Relaxed structures from a DFT study of interstitial O at the coincidence interface of Pnma NiSi(010) with Ta-terminated WC-type TaN(0001)

They can include metastable forms and reference structures, such as a clean host or a free molecule. Learned potentials proposed many of the starting structures, and made any amorphous part.

A periodic cell (N57Ni72OSi72Ta76), relaxed in r2SCAN with the first 58 atoms held:
278
Lattice="5.1101 5.5699 0 -15.3303 11.1397 0 -0.7997 1.3897 23.2833" pbc="T T T"
Ni -5.706 10.782 0.133
Si 3.203 4.311 0.188
Ni 1.537 6.147 0.25
Si -11.714 9.911 0.244
Ni -13.407 11.469 0.21
Si -9.02 13.521 0.212
Ni -1.057 0.913 0.331
Si 0.641 2.353 0.281
Si -1.726 4.547 0.31
Si -9.802 7.371 0.289
Si -7.123 8.72 0.261
Ni -8.191 11.133 0.304
Ni -10.764 12.067 0.304
Ni -5.947 6.6 0.428
Ni -0.877 6.773 0.406
Si -4.217 8.342 0.368
Si -1.801 9.191 0.352
Ni -3.2 11.145 0.428
Ni -3.438 6.082 0.469
Si 0.846 8.458 0.471
N -1.903 2.437 19.924
N 2.139 5.364 19.903
N 0.242 7.666 19.917
N -12.416 11.509 19.925
N -9.488 11.824 19.906
N -6.497 12.125 19.926
N -14.309 13.854 19.919
N -11.359 14.149 19.904
N -8.415 14.457 19.9
N -10.294 16.795 19.917
N -3.801 4.75 19.964
N -0.84 5.051 19.951
N -5.695 7.109 19.98
N -2.747 7.384 19.996
N -10.554 9.184 19.959
N -7.588 9.476 19.951
N -4.634 9.766 19.971
N -1.7 10.045 20.001
N -3.565 12.411 19.983
Ta 1.862 7.042 21.324
Ta -7.904 11.197 21.326
Ta -9.766 13.466 21.331
Ta -0.34 1.745 21.382
Ta 0.819 4.392 21.363
Ta -4.139 6.348 21.449
Ta -1.116 6.737 21.421
Ta -5.986 8.781 21.414
Ta -0.087 9.301 21.376
Ta -4.951 11.445 21.409
Ta -12.706 13.131 21.354
Ta -6.839 13.784 21.362
Ta -11.604 15.769 21.408
Ta -8.736 16.132 21.385
Ta -2.147 4.115 21.474
Ta -7.13 6.185 21.466
Ta -8.928 8.512 21.467
Ta -3.072 9.076 21.471
Ta -10.824 10.837 21.452
Ni -10.787 14.231 1.745
Si -7.074 12.448 1.782
Si -12.493 12.725 1.819
Si -9.945 16.384 1.755
Ni -0.765 3.149 1.945
Ni 1.79 3.726 1.897
Si 0.152 5.346 1.934
Si -9.824 10.758 1.914
Ni -8.204 14.84 1.851
Si 2.63 7.216 1.952
Ni -10.738 8.628 1.968
Ni -3.234 3.894 2.142
Si -4.964 5.375 2.095
Si -7.43 6.962 2.121
Ni -5.725 8.598 2.124
Si -2.337 7.146 2.159
Ni -0.636 8.694 2.22
Ni -8.19 9.219 2.199
Si -4.813 10.779 2.174
Ni -3.16 9.295 2.254
Ni -0.737 0.954 3.461
Si 3.515 4.33 3.453
Si -11.748 9.931 3.545
Ni -13.464 11.422 3.502
Ni -10.87 12.12 3.477
Si -9.181 13.609 3.484
Si 0.947 2.458 3.551
Ni 1.82 5.876 3.625
Ni -8.297 11.425 3.603
Si -1.571 4.404 3.708
Si -9.232 7.972 3.713
Ni -3.288 5.876 3.808
Ni -0.709 6.569 3.756
Si 0.977 8.085 3.786
Si -6.64 9.858 3.793
Ni -3.264 11.377 3.847
Ni -5.793 12.061 3.752
Ni -5.832 6.528 3.873
Si -4.171 8.048 3.853
Si -1.56 9.922 3.87
Si -12.478 12.715 5.138
Ni -10.809 14.232 5.148
Si -9.962 16.418 5.144
Ni 1.97 3.75 5.212
Si -9.944 10.845 5.197
Ni -8.26 14.909 5.168
Ni -0.579 3.087 5.265
Si 0.302 5.277 5.346
Si 2.86 7.143 5.25
Ni -10.832 8.648 5.279
Ni -8.286 9.29 5.339
Si -7.409 12.725 5.262
Ni -3.139 3.769 5.421
Si -4.851 5.257 5.509
Si -7.421 7.101 5.503
Si -2.286 7.135 5.457
Ni -5.731 8.612 5.542
Ni -0.595 8.648 5.498
Ni -3.171 9.286 5.524
Si -4.869 10.777 5.457
Ni -13.427 11.465 6.796
Si -9.189 13.646 6.827
Ni -0.646 0.975 6.86
Si 1.01 2.511 6.928
Ni 1.95 5.876 6.936
Si -11.739 9.949 6.885
Ni -8.387 11.445 6.889
Ni -10.896 12.133 6.857
Si -11.741 15.467 6.862
Si -1.455 4.387 6.987
Si -9.293 8.001 6.993
Ni -5.864 12.093 7.029
Ni -3.204 5.836 7.113
Ni -0.602 6.559 7.051
Si 1.08 8.071 7.122
Si -6.76 9.898 7.124
Ni -3.284 11.363 7.141
Ni -5.815 6.504 7.19
Si -4.117 8.025 7.23
Si -1.573 9.867 7.226
Si -9.919 10.855 8.511
Si -12.476 12.686 8.545
Ni -10.701 14.177 8.466
Ni -8.192 14.972 8.465
Si -9.871 16.468 8.459
Ni -0.462 3.251 8.643
Ni 2.016 3.732 8.569
Si 3.011 7.121 8.597
Ni -8.361 9.206 8.614
Si -7.525 12.741 8.584
Ni -2.982 3.776 8.711
Si 0.507 5.418 8.746
Si -2.167 7.025 8.743
Ni -10.89 8.659 8.65
Si -4.933 10.891 8.745
Si -4.797 5.234 8.823
Si -7.495 7.097 8.819
Ni -5.8 8.623 8.79
Ni -0.477 8.605 8.822
Ni -3.195 9.291 8.899
Si -11.758 15.078 10.118
Ni -13.487 11.58 10.238
Ni -10.974 11.966 10.164
Ni -3.21 5.664 10.436
Ni 2.304 5.702 10.436
Ni -5.865 6.544 10.445
Si 0.889 2.674 10.488
Si -1.134 4.723 10.521
Si -9.84 7.677 10.521
Si -11.933 9.856 10.453
Ni -6.498 11.913 10.528
Si -9.142 14.701 10.463
Ni 0.111 6.691 10.594
Si -4.221 7.951 10.589
Si -7.276 9.657 10.596
Ni -9.597 9.935 10.649
Si -1.493 10.015 10.614
Ni -3.221 11.547 10.574
Si -8.764 12.222 10.622
Si -10.664 17.168 10.636
Ni -1.679 2.461 10.658
Si 1.196 8.748 10.667
Ni -5.029 9.973 10.75
Ni -2.022 7.869 10.782
O -11.534 14.171 11.565
Ta -6.793 13.785 12.646
Ta 0.679 4.422 12.66
Ta 1.765 7.009 12.72
Ta -13.854 10.537 12.694
Ta -10.82 10.85 12.724
Ta -12.821 13.138 12.726
Ta -9.828 13.499 12.697
Ta -0.405 1.783 12.827
Ta -2.331 4.093 12.771
Ta -7.045 6.115 12.79
Ta -4.121 6.427 12.782
Ta -1.214 6.641 12.79
Ta -8.835 8.493 12.762
Ta -5.971 8.745 12.77
Ta -3.084 9.159 12.758
Ta -0.142 9.332 12.772
Ta -7.867 11.136 12.776
Ta -4.933 11.477 12.766
Ta -11.705 15.862 12.791
N -8.414 14.443 14.138
N -1.978 2.422 14.217
N 0.996 2.725 14.194
N -3.877 4.767 14.241
N -0.907 5.043 14.221
N 2.055 5.367 14.181
N -8.66 6.829 14.234
N -5.706 7.108 14.249
N -2.786 7.419 14.221
N 0.164 7.675 14.208
N -10.546 9.181 14.156
N -7.559 9.466 14.231
N -4.659 9.774 14.223
N -1.709 10.051 14.246
N -12.475 11.513 14.166
N -9.48 11.817 14.181
N -6.505 12.118 14.198
N -11.408 14.159 14.191
N -10.328 16.797 14.205
Ta -0.355 1.742 15.64
Ta -2.244 4.081 15.646
Ta 0.719 4.378 15.606
Ta -1.17 6.719 15.65
Ta 1.79 7.017 15.624
Ta -8.945 8.494 15.638
Ta -10.837 10.836 15.605
Ta -7.868 11.136 15.627
Ta -4.911 11.428 15.646
Ta -12.729 13.172 15.611
Ta -9.762 13.472 15.598
Ta -6.794 13.773 15.592
Ta -11.655 15.813 15.628
Ta -8.691 16.105 15.6
Ta -7.071 6.144 15.671
Ta -4.119 6.431 15.664
Ta -5.99 8.784 15.658
Ta -3.044 9.072 15.66
Ta -0.091 9.356 15.653
N -12.441 11.51 17.047
N -9.485 11.811 17.048
N -11.367 14.15 17.045
N -8.405 14.451 17.036
N -1.954 2.429 17.071
N -3.84 4.766 17.098
N -0.88 5.059 17.079
N 2.076 5.354 17.054
N -5.716 7.117 17.11
N -2.766 7.408 17.106
N 0.192 7.7 17.081
N -10.56 9.179 17.055
N -7.597 9.47 17.082
N -4.638 9.761 17.099
N -1.688 10.046 17.111
N -6.519 12.117 17.062
N -3.562 12.405 17.098
N -14.323 13.864 17.057
N -10.288 16.786 17.059
Ta -0.334 1.745 18.504
Ta -2.215 4.085 18.538
Ta 0.744 4.379 18.503
Ta -1.145 6.718 18.535
Ta 1.821 7.017 18.495
Ta -8.942 8.497 18.538
Ta -5.985 8.781 18.543
Ta -0.069 9.356 18.535
Ta -10.829 10.832 18.511
Ta -7.868 11.132 18.498
Ta -4.908 11.426 18.534
Ta -12.71 13.174 18.49
Ta -9.754 13.473 18.477
Ta -6.791 13.775 18.499
Ta -11.633 15.814 18.499
Ta -8.674 16.108 18.495
Ta -7.063 6.141 18.562
Ta -4.103 6.425 18.558
Ta -3.027 9.067 18.562

A periodic cell (N57Ni72OSi72Ta76), relaxed in r2SCAN with the first 58 atoms held:
278
Lattice="5.1101 5.5699 0 -15.3303 11.1397 0 -0.7997 1.3897 23.2833" pbc="T T T"
Ni -5.706 10.782 0.133
Si 3.203 4.311 0.188
Ni 1.537 6.147 0.25
Si -11.714 9.911 0.244
Ni -13.407 11.469 0.21
Si -9.02 13.521 0.212
Ni -1.057 0.913 0.331
Si 0.641 2.353 0.281
Si -1.726 4.547 0.31
Si -9.802 7.371 0.289
Si -7.123 8.72 0.261
Ni -8.191 11.133 0.304
Ni -10.764 12.067 0.304
Ni -5.947 6.6 0.428
Ni -0.877 6.773 0.406
Si -4.217 8.342 0.368
Si -1.801 9.191 0.352
Ni -3.2 11.145 0.428
Ni -3.438 6.082 0.469
Si 0.846 8.458 0.471
N -1.903 2.437 19.924
N 2.139 5.364 19.903
N 0.242 7.666 19.917
N -12.416 11.509 19.925
N -9.488 11.824 19.906
N -6.497 12.125 19.926
N -14.309 13.854 19.919
N -11.359 14.149 19.904
N -8.415 14.457 19.9
N -10.294 16.795 19.917
N -3.801 4.75 19.964
N -0.84 5.051 19.951
N -5.695 7.109 19.98
N -2.747 7.384 19.996
N -10.554 9.184 19.959
N -7.588 9.476 19.951
N -4.634 9.766 19.971
N -1.7 10.045 20.001
N -3.565 12.411 19.983
Ta 1.862 7.042 21.324
Ta -7.904 11.197 21.326
Ta -9.766 13.466 21.331
Ta -0.34 1.745 21.382
Ta 0.819 4.392 21.363
Ta -4.139 6.348 21.449
Ta -1.116 6.737 21.421
Ta -5.986 8.781 21.414
Ta -0.087 9.301 21.376
Ta -4.951 11.445 21.409
Ta -12.706 13.131 21.354
Ta -6.839 13.784 21.362
Ta -11.604 15.769 21.408
Ta -8.736 16.132 21.385
Ta -2.147 4.115 21.474
Ta -7.13 6.185 21.466
Ta -8.928 8.512 21.467
Ta -3.072 9.076 21.471
Ta -10.824 10.837 21.452
Ni -10.807 14.224 1.745
Si -9.962 16.373 1.745
Si -7.171 12.484 1.824
Si -12.511 12.717 1.823
Ni -0.781 3.153 1.941
Ni 1.773 3.72 1.891
Si 0.138 5.346 1.929
Si 2.615 7.228 1.944
Si -9.853 10.761 1.923
Ni -8.223 14.829 1.861
Ni -10.773 8.626 1.971
Ni -3.257 3.911 2.138
Si -4.981 5.4 2.106
Si -7.459 6.979 2.119
Si -2.363 7.181 2.147
Ni -5.756 8.635 2.121
Ni -0.659 8.72 2.227
Ni -8.227 9.223 2.195
Si -4.848 10.819 2.187
Ni -3.191 9.33 2.256
Ni -0.769 0.947 3.442
Si 3.479 4.32 3.447
Si 0.92 2.442 3.538
Ni -13.508 11.402 3.5
Ni -10.919 12.108 3.49
Si -9.232 13.612 3.503
Ni 1.791 5.876 3.603
Si -11.799 9.91 3.571
Ni -8.364 11.428 3.64
Si -1.61 4.427 3.689
Ni -0.746 6.589 3.747
Si -9.299 8.016 3.735
Ni -3.321 5.916 3.794
Si 0.947 8.096 3.773
Si -6.698 9.885 3.8
Ni -5.859 12.097 3.759
Ni -5.873 6.58 3.874
Si -4.218 8.096 3.855
Si -1.597 9.982 3.857
Ni -3.316 11.427 3.859
Si -10.029 16.406 5.138
Ni -0.625 3.088 5.235
Ni 1.925 3.727 5.2
Si 2.812 7.163 5.213
Si -10.04 10.852 5.236
Si -12.547 12.676 5.159
Ni -10.882 14.215 5.152
Ni -8.341 14.893 5.217
Si 0.263 5.254 5.291
Ni -10.918 8.658 5.332
Si -7.494 12.72 5.315
Ni -3.181 3.799 5.395
Si -2.336 7.207 5.428
Ni -8.365 9.328 5.376
Si -4.874 5.317 5.505
Si -7.478 7.162 5.509
Ni -0.633 8.707 5.469
Ni -3.225 9.359 5.503
Si -4.949 10.846 5.484
Ni -5.793 8.677 5.555
Ni -0.739 0.973 6.835
Ni -13.542 11.423 6.833
Si 0.945 2.467 6.886
Ni 1.899 5.867 6.868
Ni -0.636 6.583 6.941
Ni -8.511 11.461 6.948
Ni -11.013 12.119 6.895
Si -9.35 13.675 6.892
Si -11.807 15.431 6.879
Si -1.515 4.388 6.965
Si -9.405 8.051 7.045
Si -11.858 9.912 6.974
Ni -3.213 5.911 7.104
Si 1.01 8.105 7.082
Ni -3.342 11.427 7.13
Ni -5.975 12.14 7.097
Ni -5.843 6.598 7.183
Si -4.145 8.116 7.221
Si -6.856 9.94 7.153
Si -1.6 9.973 7.183
Ni 1.966 3.657 8.526
Si 0.412 5.255 8.515
Si -10.076 16.467 8.487
Ni -0.552 3.135 8.591
Ni -3.043 3.774 8.647
Si 2.868 7.051 8.591
Si -10.077 10.93 8.618
Si -12.588 12.607 8.581
Si -7.693 12.766 8.637
Ni -10.879 14.2 8.604
Ni -8.386 14.976 8.567
Si -2.106 7.181 8.651
Ni -8.49 9.257 8.665
Si -4.745 5.419 8.832
Si -7.572 7.163 8.801
Ni -11.074 8.677 8.803
Ni -5.859 8.686 8.786
Ni -0.492 8.821 8.8
Si -4.972 10.937 8.753
Ni -3.208 9.394 8.859
Ni -0.242 6.553 10.112
Ni -2.943 5.822 10.338
Ni -13.745 11.519 10.255
Ni 2.06 5.553 10.38
Ni -5.944 6.69 10.414
Ni -11.143 12.16 10.378
Si 0.796 2.637 10.451
Si -0.989 4.531 10.517
Si 4.279 6.022 10.547
Si -9.823 7.688 10.52
Si -12.1 9.983 10.531
Ni -6.532 11.985 10.519
Si -12.146 14.582 10.486
Si -9.579 14.757 10.525
Ni -1.966 2.46 10.617
Si -4.247 8.008 10.552
Si -7.338 9.703 10.603
Si -1.418 10.121 10.643
Ni -3.243 11.566 10.567
Si -8.851 12.185 10.649
Si -3.912 3.831 10.691
Ni -2.092 8.02 10.731
Ni -9.747 9.953 10.695
Ni -5.077 10.011 10.752
O 0.203 7.586 11.659
Ta -12.725 13.145 12.64
Ta -0.339 1.711 12.737
Ta 0.724 4.336 12.675
Ta -4.094 6.405 12.722
Ta 1.821 6.97 12.72
Ta -3.064 9.163 12.747
Ta -13.753 10.485 12.718
Ta -6.7 13.794 12.672
Ta -11.65 15.797 12.714
Ta -2.259 4.069 12.766
Ta -7.014 6.129 12.797
Ta -1.169 6.642 12.783
Ta -8.812 8.504 12.769
Ta -5.952 8.753 12.767
Ta -0.135 9.307 12.837
Ta -10.784 10.899 12.777
Ta -7.825 11.155 12.779
Ta -4.893 11.485 12.775
Ta -9.732 13.462 12.752
N -1.944 2.387 14.188
N 1.027 2.708 14.167
N -3.848 4.753 14.221
N -0.87 5.024 14.212
N 2.099 5.335 14.164
N -8.627 6.83 14.24
N -5.675 7.107 14.239
N -2.756 7.396 14.192
N 0.198 7.657 14.246
N -10.498 9.177 14.185
N -7.528 9.47 14.235
N -4.631 9.77 14.22
N -1.681 10.052 14.25
N -12.411 11.496 14.176
N -9.427 11.805 14.225
N -6.471 12.123 14.206
N -11.352 14.132 14.16
N -8.345 14.437 14.185
N -10.258 16.767 14.172
Ta -0.324 1.725 15.606
Ta -2.218 4.063 15.636
Ta 0.748 4.362 15.598
Ta -4.09 6.419 15.647
Ta 1.823 6.995 15.619
Ta -8.912 8.49 15.646
Ta -10.802 10.829 15.628
Ta -7.834 11.132 15.639
Ta -12.694 13.165 15.588
Ta -9.727 13.467 15.615
Ta -6.76 13.77 15.609
Ta -11.619 15.798 15.597
Ta -8.654 16.101 15.605
Ta -7.043 6.139 15.673
Ta -1.147 6.701 15.65
Ta -5.96 8.778 15.657
Ta -3.018 9.062 15.654
Ta -0.066 9.347 15.667
Ta -4.882 11.423 15.651
N 2.101 5.341 17.046
N -12.42 11.511 17.049
N -14.304 13.852 17.041
N -11.349 14.146 17.038
N -8.382 14.449 17.049
N -10.27 16.781 17.045
N -1.931 2.416 17.062
N -3.819 4.76 17.095
N -0.862 5.047 17.076
N -5.695 7.111 17.108
N -2.749 7.399 17.101
N 0.211 7.686 17.082
N -10.534 9.174 17.071
N -7.573 9.465 17.088
N -4.616 9.754 17.099
N -1.672 10.04 17.113
N -9.46 11.808 17.063
N -6.494 12.112 17.072
N -3.54 12.4 17.103
Ta -0.324 1.74 18.493
Ta -2.204 4.079 18.532
Ta 0.756 4.373 18.496
Ta -1.135 6.712 18.533
Ta 1.834 7.011 18.491
Ta -8.93 8.494 18.541
Ta -5.973 8.777 18.543
Ta -0.057 9.351 18.535
Ta -10.819 10.831 18.518
Ta -7.856 11.129 18.503
Ta -4.896 11.423 18.535
Ta -12.701 13.173 18.484
Ta -9.745 13.473 18.482
Ta -6.78 13.774 18.505
Ta -11.623 15.811 18.49
Ta -8.665 16.108 18.495
Ta -7.051 6.137 18.562
Ta -4.092 6.421 18.553
Ta -3.017 9.062 18.56

A periodic cell (N57Ni72OSi72Ta76), relaxed in r2SCAN with the first 58 atoms held:
278
Lattice="5.1101 5.5699 0 -15.3303 11.1397 0 -0.7997 1.3897 23.2833" pbc="T T T"
Ni -5.706 10.782 0.133
Si 3.203 4.311 0.188
Ni 1.537 6.147 0.25
Si -11.714 9.911 0.244
Ni -13.407 11.469 0.21
Si -9.02 13.521 0.212
Ni -1.057 0.913 0.331
Si 0.641 2.353 0.281
Si -1.726 4.547 0.31
Si -9.802 7.371 0.289
Si -7.123 8.72 0.261
Ni -8.191 11.133 0.304
Ni -10.764 12.067 0.304
Ni -5.947 6.6 0.428
Ni -0.877 6.773 0.406
Si -4.217 8.342 0.368
Si -1.801 9.191 0.352
Ni -3.2 11.145 0.428
Ni -3.438 6.082 0.469
Si 0.846 8.458 0.471
N -1.903 2.437 19.924
N 2.139 5.364 19.903
N 0.242 7.666 19.917
N -12.416 11.509 19.925
N -9.488 11.824 19.906
N -6.497 12.125 19.926
N -14.309 13.854 19.919
N -11.359 14.149 19.904
N -8.415 14.457 19.9
N -10.294 16.795 19.917
N -3.801 4.75 19.964
N -0.84 5.051 19.951
N -5.695 7.109 19.98
N -2.747 7.384 19.996
N -10.554 9.184 19.959
N -7.588 9.476 19.951
N -4.634 9.766 19.971
N -1.7 10.045 20.001
N -3.565 12.411 19.983
Ta 1.862 7.042 21.324
Ta -7.904 11.197 21.326
Ta -9.766 13.466 21.331
Ta -0.34 1.745 21.382
Ta 0.819 4.392 21.363
Ta -4.139 6.348 21.449
Ta -1.116 6.737 21.421
Ta -5.986 8.781 21.414
Ta -0.087 9.301 21.376
Ta -4.951 11.445 21.409
Ta -12.706 13.131 21.354
Ta -6.839 13.784 21.362
Ta -11.604 15.769 21.408
Ta -8.736 16.132 21.385
Ta -2.147 4.115 21.474
Ta -7.13 6.185 21.466
Ta -8.928 8.512 21.467
Ta -3.072 9.076 21.471
Ta -10.824 10.837 21.452
Ni -10.797 14.217 1.743
Si -9.951 16.368 1.748
Si -7.123 12.448 1.813
Si -12.5 12.706 1.829
Ni -0.776 3.141 1.944
Ni 1.782 3.71 1.891
Si 0.143 5.333 1.925
Si 2.621 7.211 1.949
Si -9.842 10.746 1.918
Ni -8.214 14.82 1.861
Ni -10.765 8.615 1.971
Ni -3.251 3.892 2.145
Si -4.98 5.376 2.101
Si -7.458 6.948 2.128
Ni -5.754 8.592 2.13
Si -2.362 7.145 2.161
Ni -0.658 8.692 2.224
Ni -8.225 9.191 2.201
Si -4.85 10.777 2.188
Ni -3.192 9.292 2.26
Ni -0.755 0.933 3.449
Si 3.492 4.308 3.446
Si 0.939 2.43 3.54
Ni -13.486 11.391 3.505
Ni -10.898 12.089 3.494
Si -9.209 13.59 3.497
Ni 1.8 5.855 3.607
Si -11.78 9.892 3.574
Ni -8.344 11.4 3.631
Si -1.593 4.402 3.698
Ni -0.732 6.558 3.741
Si -9.289 7.966 3.734
Ni -3.319 5.867 3.816
Si 0.959 8.065 3.771
Si -6.693 9.834 3.81
Ni -5.845 12.044 3.777
Ni -5.875 6.519 3.882
Si -4.215 8.04 3.863
Si -1.602 9.918 3.871
Ni -3.313 11.37 3.867
Ni -10.854 14.198 5.141
Si -9.995 16.38 5.128
Ni -0.603 3.061 5.226
Ni 1.943 3.723 5.209
Si 2.828 7.122 5.229
Si -10.01 10.813 5.228
Si -12.525 12.679 5.154
Ni -8.308 14.871 5.211
Si 0.28 5.255 5.324
Ni -10.893 8.62 5.335
Si -7.478 12.691 5.31
Ni -3.166 3.742 5.405
Si -2.312 7.125 5.445
Ni -8.349 9.266 5.38
Si -4.894 5.228 5.503
Si -7.476 7.081 5.532
Ni -0.625 8.623 5.472
Ni -3.225 9.272 5.535
Si -4.934 10.767 5.49
Ni -5.794 8.596 5.565
Ni -0.68 0.954 6.802
Ni -13.492 11.43 6.823
Si 0.956 2.508 6.925
Ni 1.928 5.845 6.923
Ni -8.491 11.416 6.937
Ni -10.98 12.096 6.886
Si -9.321 13.645 6.877
Si -11.784 15.416 6.87
Si -1.457 4.343 6.962
Ni -0.629 6.519 7.035
Si -11.815 9.89 6.974
Ni -3.22 5.78 7.061
Si -9.379 7.987 7.053
Si 1.06 8.019 7.089
Ni -5.952 12.074 7.08
Ni -5.86 6.455 7.213
Si -4.175 7.973 7.215
Si -1.613 9.807 7.222
Si -6.861 9.865 7.168
Ni -3.33 11.33 7.162
Si -10.013 16.443 8.434
Si -12.548 12.647 8.546
Ni -8.336 14.939 8.525
Ni 2.001 3.714 8.566
Si 3.037 7.049 8.594
Si -10.038 10.889 8.614
Si -7.665 12.734 8.603
Ni -10.842 14.21 8.595
Ni -0.471 3.265 8.664
Ni -2.976 3.703 8.662
Si -4.773 5.101 8.733
Si -2.253 6.988 8.699
Ni -8.473 9.16 8.725
Si -4.985 10.834 8.729
Si 0.512 5.421 8.752
Si -7.549 7.077 8.818
Ni -0.503 8.492 8.796
Ni -11.027 8.619 8.8
Ni -5.858 8.602 8.809
Ni -3.236 9.207 8.866
Ni -5.843 6.398 10.229
Ni -13.653 11.478 10.161
Ni -3.249 5.566 10.421
Ni 2.296 5.612 10.418
Ni -3.21 11.288 10.401
Ni -11.121 12.146 10.356
Si 0.869 2.572 10.467
Si -1.129 4.739 10.518
Si -9.677 7.61 10.496
Si -12.06 9.936 10.513
Si -7.347 9.947 10.523
Ni -6.506 12.083 10.482
Si -12.074 14.569 10.498
Si -9.487 14.749 10.486
Ni -1.707 2.471 10.64
Si 4.512 6.002 10.597
Ni 0.133 6.688 10.618
Si -4.308 7.92 10.568
Si 1.199 8.741 10.643
Si -1.429 9.88 10.59
Si -8.845 12.21 10.65
Ni -9.734 9.934 10.698
Ni -2.099 7.76 10.772
Ni -5.114 9.968 10.759
O -7.347 7.791 12.053
Ta -12.74 13.186 12.637
Ta 0.721 4.401 12.652
Ta -6.93 5.998 12.709
Ta 1.809 6.985 12.706
Ta -3.044 9.131 12.744
Ta -13.81 10.54 12.692
Ta -4.881 11.555 12.741
Ta -9.765 13.504 12.729
Ta -6.741 13.831 12.668
Ta -11.655 15.838 12.739
Ta -0.349 1.766 12.795
Ta -2.289 4.073 12.764
Ta -4.096 6.429 12.761
Ta -1.191 6.626 12.791
Ta -8.962 8.634 12.819
Ta -5.888 8.858 12.792
Ta -0.077 9.284 12.764
Ta -10.825 10.946 12.765
Ta -7.838 11.177 12.779
N -1.944 2.409 14.2
N 1.018 2.733 14.177
N -3.845 4.753 14.229
N -0.877 5.03 14.213
N 2.086 5.355 14.164
N -8.657 6.851 14.241
N -5.67 7.108 14.238
N -2.757 7.41 14.216
N 0.194 7.655 14.208
N -10.534 9.216 14.215
N -4.616 9.791 14.238
N -1.682 10.038 14.237
N -12.44 11.524 14.169
N -9.451 11.839 14.214
N -6.473 12.147 14.202
N -11.374 14.162 14.162
N -8.373 14.473 14.168
N -10.278 16.796 14.192
N -7.543 9.509 14.26
Ta -0.332 1.742 15.624
Ta -2.223 4.073 15.638
Ta 0.742 4.375 15.597
Ta -7.051 6.15 15.645
Ta -1.149 6.712 15.646
Ta 1.814 7.009 15.613
Ta -0.067 9.349 15.647
Ta -10.82 10.854 15.629
Ta -7.845 11.156 15.638
Ta -4.886 11.442 15.644
Ta -12.707 13.184 15.592
Ta -9.739 13.488 15.608
Ta -6.776 13.792 15.61
Ta -11.631 15.814 15.608
Ta -8.667 16.119 15.604
Ta -4.098 6.427 15.652
Ta -8.925 8.509 15.654
Ta -5.966 8.792 15.656
Ta -3.019 9.074 15.654
N 2.093 5.352 17.046
N -14.309 13.865 17.048
N -11.356 14.158 17.041
N -8.39 14.462 17.047
N -1.94 2.425 17.065
N -3.827 4.763 17.092
N -0.866 5.055 17.076
N -5.703 7.117 17.098
N -2.753 7.407 17.1
N 0.207 7.696 17.078
N -10.544 9.189 17.074
N -7.576 9.477 17.088
N -4.62 9.765 17.098
N -1.673 10.049 17.102
N -12.43 11.524 17.05
N -9.469 11.823 17.061
N -6.5 12.126 17.07
N -3.541 12.409 17.095
N -10.276 16.791 17.053
Ta -0.328 1.746 18.498
Ta -2.208 4.084 18.533
Ta 0.752 4.379 18.498
Ta -1.137 6.717 18.531
Ta 1.83 7.017 18.491
Ta -8.932 8.5 18.541
Ta -5.975 8.782 18.54
Ta -0.061 9.355 18.53
Ta -10.822 10.838 18.518
Ta -7.858 11.136 18.502
Ta -4.898 11.428 18.532
Ta -12.704 13.179 18.486
Ta -9.748 13.48 18.48
Ta -6.783 13.78 18.505
Ta -11.626 15.816 18.493
Ta -8.668 16.114 18.496
Ta -7.053 6.141 18.554
Ta -4.095 6.425 18.552
Ta -3.019 9.067 18.558
